Relaxed structures: Im-3m Fe(110) on Fm-3m MgS(100)

9 cells of Fe(110) on 4 of MgS(100), with [1-1-1] along [011]; the film is strained by +4.8% and −1.2% in the plane and −1.9% along its normal. The learned potential PET-MAD placed the film on the substrate, for up to three pairs of terminations. DFT then relaxed up to 6 Å on each side of the interface, with the rest of the substrate held and the rest of the film rigid, and the same atoms of each slab alone.

The interface (Fe54Mg28S28), relaxed in r2SCAN+rVV10:
110
Lattice="7.3259 0 0 0 7.3259 0 0 0 40.96" pbc="T T F"
S 1.83 1.828 6.523
S 5.493 1.828 6.523
S 1.83 5.491 6.523
S 5.493 5.491 6.523
Mg 3.66 3.662 6.706
Mg 7.323 3.662 6.706
Mg 3.66 7.325 6.706
Mg 7.323 7.325 6.706
Mg 1.831 1.831 9.134
Mg 5.494 1.831 9.134
Mg 1.831 5.494 9.134
Mg 5.494 5.494 9.134
S -0.001 3.66 9.214
S 3.662 3.66 9.214
S -0.001 7.323 9.214
S 3.662 7.323 9.214
Mg 0 0 11.778
Mg 3.663 0 11.778
S 1.831 1.831 11.778
S 5.494 1.831 11.778
Mg 0 3.663 11.778
Mg 3.663 3.663 11.778
S 1.831 5.494 11.778
S 5.494 5.494 11.778
S 0 0 14.368
S 3.663 0 14.368
Mg 1.831 1.831 14.368
Mg 5.494 1.831 14.368
S 0 3.663 14.368
S 3.663 3.663 14.368
Mg 1.831 5.494 14.368
Mg 5.494 5.494 14.368
Mg 0 0 16.958
Mg 3.663 0 16.958
S 1.831 1.831 16.958
S 5.494 1.831 16.958
Mg 0 3.663 16.958
Mg 3.663 3.663 16.958
S 1.831 5.494 16.958
S 5.494 5.494 16.958
Mg 1.827 1.825 19.539
Mg 5.499 1.837 19.537
S 0.008 3.693 19.55
S 3.655 3.686 19.562
Mg 1.835 5.508 19.589
Mg 5.49 5.481 19.586
S 3.671 7.303 19.562
S 7.317 7.296 19.55
Mg 7.286 0 22.121
Mg 3.711 0.085 22.136
S 1.794 1.822 22.065
S 5.53 1.841 22.059
Mg 3.615 3.579 22.136
Mg 0.039 3.662 22.12
S 5.471 5.396 22.384
S 1.854 5.591 22.37
Fe 0.017 1.831 24.476
Fe 2.465 1.831 24.48
Fe 4.893 1.832 24.476
Fe 1.652 4.293 24.514
Fe 5.702 6.696 24.519
Fe 4.114 4.275 24.692
Fe 6.545 4.315 24.665
Fe 0.809 6.672 24.662
Fe 3.24 6.711 24.695
Fe 1.641 0.62 26.544
Fe 6.525 0.611 26.521
Fe 5.715 3.041 26.545
Fe 0.831 3.052 26.521
Fe 4.094 0.631 26.553
Fe 3.262 3.031 26.553
Fe 0.015 5.494 26.589
Fe 2.451 5.469 26.584
Fe 4.904 5.517 26.586
Fe 0.015 1.831 28.538
Fe 2.457 1.833 28.546
Fe 4.899 1.828 28.546
Fe 1.634 4.262 28.563
Fe 4.08 4.265 28.563
Fe 6.522 4.267 28.562
Fe 0.834 6.72 28.562
Fe 3.276 6.722 28.563
Fe 5.721 6.725 28.563
Fe 1.643 0.61 30.551
Fe 4.085 0.61 30.551
Fe 6.527 0.61 30.551
Fe 0.829 3.051 30.551
Fe 3.271 3.051 30.551
Fe 5.713 3.051 30.551
Fe 0.015 5.493 30.551
Fe 2.457 5.493 30.551
Fe 4.899 5.493 30.551
Fe 0.015 1.831 32.531
Fe 2.457 1.831 32.531
Fe 4.899 1.831 32.531
Fe 1.643 4.272 32.531
Fe 4.085 4.272 32.531
Fe 6.527 4.272 32.531
Fe 0.829 6.714 32.531
Fe 3.271 6.714 32.531
Fe 5.713 6.714 32.531
Fe 1.643 0.61 34.51
Fe 4.085 0.61 34.51
Fe 6.527 0.61 34.51
Fe 0.829 3.051 34.51
Fe 3.271 3.051 34.51
Fe 5.713 3.051 34.51
Fe 0.015 5.493 34.51
Fe 2.457 5.493 34.51
Fe 4.899 5.493 34.51

The strained slab of Im-3m Fe(110) alone (Fe54), relaxed in r2SCAN+rVV10:
54
Lattice="7.3259 0 0 0 7.3259 0 0 0 23.04" pbc="T T F"
Fe 0.013 1.829 6.575
Fe 2.455 1.829 6.575
Fe 4.897 1.829 6.575
Fe 1.641 4.271 6.575
Fe 4.083 4.271 6.575
Fe 6.525 4.271 6.575
Fe 0.827 6.713 6.575
Fe 3.269 6.713 6.575
Fe 5.711 6.713 6.575
Fe 1.641 0.608 8.532
Fe 4.083 0.608 8.532
Fe 6.525 0.608 8.532
Fe 0.827 3.05 8.532
Fe 3.269 3.05 8.532
Fe 5.711 3.05 8.532
Fe 0.013 5.492 8.532
Fe 2.455 5.492 8.532
Fe 4.897 5.492 8.532
Fe 0.013 1.83 10.526
Fe 2.455 1.83 10.526
Fe 4.897 1.83 10.526
Fe 1.641 4.271 10.526
Fe 4.083 4.271 10.526
Fe 6.525 4.271 10.526
Fe 0.827 6.713 10.526
Fe 3.269 6.713 10.526
Fe 5.711 6.713 10.526
Fe 1.641 0.608 12.51
Fe 4.083 0.608 12.51
Fe 6.525 0.608 12.51
Fe 0.827 3.05 12.51
Fe 3.269 3.05 12.51
Fe 5.711 3.05 12.51
Fe 0.013 5.492 12.51
Fe 2.455 5.492 12.51
Fe 4.897 5.492 12.51
Fe 0.013 1.829 14.489
Fe 2.455 1.829 14.489
Fe 4.897 1.829 14.489
Fe 1.641 4.271 14.489
Fe 4.083 4.271 14.489
Fe 6.525 4.271 14.489
Fe 0.827 6.713 14.489
Fe 3.269 6.713 14.489
Fe 5.711 6.713 14.489
Fe 1.641 0.608 16.469
Fe 4.083 0.608 16.469
Fe 6.525 0.608 16.469
Fe 0.827 3.05 16.469
Fe 3.269 3.05 16.469
Fe 5.711 3.05 16.469
Fe 0.013 5.492 16.469
Fe 2.455 5.492 16.469
Fe 4.897 5.492 16.469
